Relaxed structures: P-62m TaN(11-20) on F-43m AlSb(110)

5 cells of TaN(11-20) on 5 of AlSb(110), with [1-102] along [1-11]; the film is strained by +5.0% and −2.0% in the plane and −1.3% along its normal. The learned potential PET-MAD placed the film on the substrate, for up to three pairs of terminations. DFT then relaxed up to 6 Å on each side of the interface, with the rest of the substrate held and the rest of the film rigid, and the same atoms of each slab alone.

The interface (55 Al, 75 N, 55 Sb and 75 Ta atoms), relaxed in r2SCAN+rVV10:
260
Lattice="-8.7189 6.1652 0 -4.3594 -12.3304 0 0 0 48" pbc="T T F"
Sb -6.543 -10.596 6.532
Sb -10.903 -4.431 6.532
Sb -6.543 -4.431 6.532
Sb -2.184 -4.431 6.532
Sb -6.543 1.735 6.532
Al -4.366 -11.844 7.342
Al -8.726 -5.679 7.342
Al -4.366 -5.679 7.342
Al -8.726 0.486 7.342
Al -4.366 0.486 7.342
Al -6.537 -9.275 8.859
Al -10.896 -3.109 8.859
Al -6.537 -3.109 8.859
Al -2.177 -3.109 8.859
Al -6.537 3.056 8.859
Sb -8.717 -7.724 8.998
Sb -4.357 -7.724 8.998
Sb -8.717 -1.559 8.998
Sb -4.357 -1.559 8.998
Sb -8.717 4.606 8.998
Sb -6.538 -10.76 11.112
Sb -10.897 -4.595 11.112
Sb -6.538 -4.595 11.112
Sb -2.178 -4.595 11.112
Sb -6.538 1.571 11.112
Al -4.36 -12.31 11.158
Al -8.72 -6.145 11.158
Al -4.36 -6.145 11.158
Al -8.72 0.02 11.158
Al -4.36 0.02 11.158
Al -6.539 -9.248 13.315
Sb -8.719 -7.707 13.315
Sb -4.359 -7.707 13.315
Al -10.899 -3.083 13.315
Al -6.539 -3.083 13.315
Al -2.18 -3.083 13.315
Sb -8.719 -1.541 13.315
Sb -4.359 -1.541 13.315
Al -6.539 3.083 13.315
Sb -8.719 4.624 13.315
Al -8.719 -6.165 15.494
Al -4.359 -6.165 15.494
Sb -10.899 -4.624 15.494
Sb -6.539 -4.624 15.494
Sb -2.18 -4.624 15.494
Al -8.719 0 15.494
Al -4.359 0 15.494
Al 0 0 15.494
Sb -6.539 1.541 15.494
Sb -2.18 1.541 15.494
Al -6.539 -9.248 17.674
Sb -8.719 -7.707 17.674
Sb -4.359 -7.707 17.674
Al -10.899 -3.083 17.674
Al -6.539 -3.083 17.674
Al -2.18 -3.083 17.674
Sb -8.719 -1.541 17.674
Sb -4.359 -1.541 17.674
Al -6.539 3.083 17.674
Sb -8.719 4.624 17.674
Al -8.719 -6.165 19.854
Al -4.359 -6.165 19.854
Sb -10.899 -4.624 19.854
Sb -6.539 -4.624 19.854
Sb -2.18 -4.624 19.854
Al -8.719 0 19.854
Al -4.359 0 19.854
Al 0 0 19.854
Sb -6.539 1.541 19.854
Sb -2.18 1.541 19.854
Al -6.539 -9.248 22.034
Sb -8.719 -7.707 22.034
Sb -4.359 -7.707 22.034
Al -10.899 -3.083 22.034
Al -6.539 -3.083 22.034
Al -2.18 -3.083 22.034
Sb -8.719 -1.541 22.034
Sb -4.359 -1.541 22.034
Al -6.539 3.083 22.034
Sb -8.719 4.624 22.034
Sb -10.916 -4.679 24.142
Sb -2.217 1.443 24.129
Al -8.705 -6.118 24.169
Al -4.332 -6.086 24.196
Sb -2.126 -4.607 24.19
Al -8.708 -0.052 24.239
Sb -6.581 1.514 24.168
Sb -6.53 -4.582 24.289
Al -4.425 -0.035 24.255
Al -8.737 6.103 24.261
Al -6.607 -9.208 26.145
Al -10.761 -2.918 26.094
Sb -8.812 -7.78 26.229
Sb -4.345 -7.832 26.23
Al -2.174 -2.984 26.317
Al -6.609 3.073 26.31
Sb -8.605 -1.512 26.491
Sb -4.361 -1.526 26.479
Sb -8.709 4.673 26.529
Al -6.481 -3.156 26.596
Sb -2.735 -4.875 27.965
Sb -10.722 -4.628 28.1
Sb -6.467 1.194 28.206
Al -4.441 -11.817 28.341
Sb -6.721 -10.632 28.275
Al -9.037 0.473 28.294
Sb -6.499 -5.358 28.4
Al -8.973 -6.525 28.539
Al -4.502 -7.37 28.813
Al -4.129 -0.453 28.939
N -10.57 -4.08 30.145
N -4.391 -11.604 30.2
N -8.404 -9.187 30.218
N -5.717 -7.956 30.176
N -3.245 -6.868 30.169
N -7.931 -2.807 30.21
N -5.177 -1.588 30.169
N -2.691 -0.554 30.206
N -9.152 0.525 30.167
N -6.624 1.885 30.205
N -9.391 -6.656 30.411
N -6.809 -5.328 30.584
N -7.692 4.407 30.625
N -4.241 -4.206 30.699
N -1.563 -3.021 30.652
Ta -5.087 -9.779 30.997
Ta -2.317 -5.064 31.033
Ta -3.371 1.368 31.004
Ta -7.526 -7.567 31.1
Ta -11.344 -5.894 31.129
Ta -8.711 -4.5 31.101
Ta -6.095 -3.281 31.104
Ta -11.244 -2.38 31.076
Ta -8.559 -1.165 31.109
Ta -0.881 -0.982 31.13
Ta -5.901 0.114 31.086
Ta -8.426 2.34 31.136
Ta -5.801 3.58 31.12
Ta -4.941 -6.198 31.221
Ta -3.448 -2.226 31.188
N -8.78 -8.352 32.712
N -6.16 -7.131 32.723
N -12.732 -6.228 32.716
N -3.51 -5.918 32.72
N -10.114 -4.984 32.668
N -7.485 -3.734 32.71
N -4.885 -2.5 32.736
N -2.254 -1.299 32.743
N -9.638 1.447 32.69
N -7.02 2.7 32.71
N -5.099 -9.769 33.061
N -11.191 -2.374 33.109
N -8.569 -1.143 33.142
N -5.946 0.102 33.131
N -3.326 1.344 33.085
Ta -6.971 -8.94 33.673
Ta -4.351 -7.729 33.685
Ta -9.442 -6.665 33.671
Ta -6.836 -5.438 33.678
Ta -11.92 -4.412 33.664
Ta -4.202 -4.215 33.666
Ta -9.299 -3.186 33.681
Ta -1.583 -3.007 33.669
Ta -6.68 -1.943 33.692
Ta -4.065 -0.7 33.691
Ta -10.453 -0.327 33.679
Ta -1.453 0.524 33.681
Ta -7.836 0.904 33.69
Ta -5.219 2.145 33.68
Ta -7.693 4.407 33.669
N -4.407 -11.433 35.261
N -8.371 -9.331 35.262
N -5.756 -8.098 35.262
N -3.14 -6.865 35.262
N -10.51 -4.035 35.261
N -7.894 -2.802 35.261
N -5.279 -1.569 35.261
N -2.663 -0.336 35.261
N -9.243 0.534 35.262
N -6.628 1.767 35.262
N -9.441 -6.684 35.707
N -6.826 -5.451 35.707
N -4.21 -4.218 35.707
N -1.594 -2.985 35.707
N -7.697 4.413 35.707
Ta -5.08 -9.765 36.241
Ta -7.553 -7.505 36.249
Ta -4.937 -6.272 36.249
Ta -2.321 -5.039 36.249
Ta -11.183 -2.366 36.241
Ta -8.568 -1.133 36.241
Ta -5.952 0.1 36.241
Ta -3.336 1.333 36.241
Ta -8.424 2.359 36.249
Ta -5.809 3.592 36.249
Ta -11.328 -5.861 36.251
Ta -8.713 -4.628 36.251
Ta -6.097 -3.395 36.251
Ta -3.481 -2.162 36.251
Ta -0.866 -0.929 36.251
N -8.774 -8.35 37.846
N -6.158 -7.117 37.846
N -3.543 -5.884 37.846
N -9.646 1.514 37.846
N -7.03 2.747 37.846
N -12.724 -6.245 37.852
N -10.108 -5.013 37.852
N -7.492 -3.779 37.852
N -4.877 -2.546 37.852
N -2.261 -1.313 37.852
N -5.09 -9.757 38.238
N -11.193 -2.358 38.238
N -8.577 -1.125 38.238
N -5.962 0.108 38.238
N -3.346 1.341 38.238
Ta -6.966 -8.959 38.819
Ta -4.35 -7.726 38.819
Ta -11.928 -4.4 38.772
Ta -9.312 -3.167 38.772
Ta -6.697 -1.934 38.772
Ta -4.081 -0.701 38.772
Ta -10.454 -0.328 38.819
Ta -1.465 0.532 38.772
Ta -7.838 0.905 38.819
Ta -5.222 2.138 38.819
Ta -9.439 -6.697 38.895
Ta -6.824 -5.464 38.895
Ta -4.208 -4.231 38.895
Ta -1.592 -2.998 38.895
Ta -7.695 4.4 38.895
N -4.493 -11.324 40.362
N -10.596 -3.926 40.362
N -7.98 -2.693 40.362
N -5.364 -1.46 40.362
N -2.749 -0.227 40.362
N -8.306 -9.395 40.474
N -5.69 -8.162 40.474
N -3.075 -6.929 40.474
N -9.178 0.469 40.474
N -6.562 1.702 40.474
Ta -7.577 -7.324 41.021
Ta -4.961 -6.091 41.021
Ta -2.346 -4.858 41.021
Ta -8.449 2.54 41.021
Ta -5.833 3.773 41.021
Ta -11.384 -5.811 41.223
Ta -8.768 -4.578 41.223
Ta -6.153 -3.345 41.223
Ta -3.537 -2.112 41.223
Ta -0.921 -0.879 41.223
N -9.484 -6.556 41.302
N -6.868 -5.323 41.302
N -4.253 -4.09 41.302
N -1.637 -2.857 41.302
N -7.74 4.541 41.302
Ta -5.092 -9.799 41.478
Ta -11.195 -2.401 41.478
Ta -8.58 -1.168 41.478
Ta -5.964 0.065 41.478
Ta -3.348 1.299 41.478

The strained slab of P-62m TaN(11-20) alone (75 N and 75 Ta atoms), relaxed in r2SCAN+rVV10:
150
Lattice="-8.7189 6.1652 0 -4.3594 -12.3304 0 0 0 25.6" pbc="T T F"
N -4.473 -11.539 7.177
N -8.386 -9.396 7.176
N -5.77 -8.163 7.176
N -3.154 -6.93 7.176
N -10.576 -4.141 7.177
N -7.961 -2.908 7.177
N -5.345 -1.675 7.177
N -2.729 -0.442 7.177
N -9.258 0.468 7.176
N -6.642 1.701 7.176
N -9.48 -6.768 7.566
N -6.864 -5.535 7.566
N -4.248 -4.302 7.566
N -1.633 -3.069 7.566
N -7.736 4.329 7.566
Ta -5.12 -9.851 7.987
Ta -7.604 -7.643 7.986
Ta -4.988 -6.41 7.986
Ta -11.355 -5.893 7.986
Ta -2.373 -5.177 7.986
Ta -8.74 -4.66 7.986
Ta -6.124 -3.427 7.986
Ta -11.223 -2.452 7.987
Ta -3.508 -2.194 7.986
Ta -8.608 -1.219 7.987
Ta -0.893 -0.961 7.986
Ta -5.992 0.014 7.987
Ta -3.376 1.247 7.987
Ta -8.476 2.221 7.986
Ta -5.86 3.454 7.986
N -8.829 -8.469 9.639
N -6.214 -7.236 9.639
N -12.747 -6.302 9.639
N -3.598 -6.003 9.64
N -10.131 -5.069 9.639
N -7.515 -3.836 9.639
N -4.9 -2.603 9.639
N -2.284 -1.37 9.639
N -9.701 1.395 9.64
N -7.086 2.628 9.64
N -5.12 -9.852 10.046
N -11.223 -2.454 10.046
N -8.607 -1.221 10.046
N -5.992 0.012 10.046
N -3.376 1.245 10.046
Ta -7.014 -9.042 10.61
Ta -4.399 -7.809 10.61
Ta -9.48 -6.769 10.581
Ta -6.864 -5.535 10.581
Ta -11.945 -4.498 10.612
Ta -4.249 -4.302 10.581
Ta -9.329 -3.265 10.612
Ta -1.633 -3.07 10.581
Ta -6.714 -2.032 10.612
Ta -4.098 -0.799 10.612
Ta -10.502 -0.411 10.61
Ta -1.482 0.434 10.612
Ta -7.886 0.822 10.61
Ta -5.271 2.055 10.61
Ta -7.736 4.329 10.581
N -4.446 -11.519 12.188
N -8.411 -9.417 12.189
N -5.796 -8.184 12.189
N -3.18 -6.951 12.189
N -10.55 -4.121 12.188
N -7.934 -2.888 12.188
N -5.318 -1.655 12.188
N -2.703 -0.422 12.188
N -9.283 0.447 12.189
N -6.667 1.68 12.189
N -9.481 -6.77 12.634
N -6.865 -5.537 12.634
N -4.25 -4.304 12.634
N -1.634 -3.071 12.634
N -7.737 4.327 12.634
Ta -5.12 -9.851 13.168
Ta -7.592 -7.592 13.176
Ta -4.977 -6.359 13.176
Ta -11.368 -5.948 13.178
Ta -2.361 -5.125 13.176
Ta -8.752 -4.715 13.178
Ta -6.137 -3.482 13.178
Ta -11.223 -2.453 13.168
Ta -3.521 -2.248 13.178
Ta -8.607 -1.22 13.168
Ta -0.905 -1.015 13.178
Ta -5.992 0.014 13.168
Ta -3.376 1.247 13.168
Ta -8.464 2.273 13.176
Ta -5.849 3.506 13.176
N -8.814 -8.436 14.773
N -6.198 -7.203 14.773
N -12.763 -6.332 14.78
N -3.582 -5.97 14.773
N -10.148 -5.099 14.78
N -7.532 -3.866 14.78
N -4.917 -2.633 14.78
N -2.301 -1.4 14.78
N -9.686 1.428 14.773
N -7.07 2.661 14.773
N -5.129 -9.843 15.165
N -11.233 -2.445 15.165
N -8.617 -1.212 15.165
N -6.001 0.022 15.165
N -3.386 1.255 15.165
Ta -7.006 -9.045 15.747
Ta -4.39 -7.812 15.747
Ta -11.968 -4.486 15.699
Ta -9.352 -3.253 15.699
Ta -6.736 -2.02 15.699
Ta -4.121 -0.787 15.699
Ta -10.493 -0.414 15.747
Ta -1.505 0.446 15.699
Ta -7.878 0.819 15.747
Ta -5.262 2.052 15.747
Ta -9.479 -6.783 15.822
Ta -6.863 -5.55 15.822
Ta -4.247 -4.317 15.822
Ta -1.632 -3.084 15.822
Ta -7.735 4.314 15.822
N -4.532 -11.41 17.289
N -10.636 -4.012 17.289
N -8.02 -2.779 17.289
N -5.404 -1.546 17.289
N -2.789 -0.313 17.289
N -8.346 -9.481 17.401
N -5.73 -8.248 17.401
N -3.115 -7.015 17.401
N -9.218 0.383 17.401
N -6.602 1.616 17.401
Ta -7.617 -7.41 17.948
Ta -5.001 -6.177 17.948
Ta -2.385 -4.944 17.948
Ta -8.489 2.454 17.948
Ta -5.873 3.687 17.948
N -9.524 -6.642 18.229
Ta -11.424 -5.898 18.15
N -6.908 -5.409 18.229
Ta -8.808 -4.665 18.15
N -4.292 -4.176 18.229
Ta -6.192 -3.432 18.15
N -1.677 -2.943 18.229
Ta -3.577 -2.199 18.15
Ta -0.961 -0.966 18.15
N -7.78 4.455 18.229
Ta -5.132 -9.885 18.406
Ta -11.235 -2.487 18.406
Ta -8.619 -1.254 18.406
Ta -6.004 -0.021 18.406
Ta -3.388 1.212 18.406
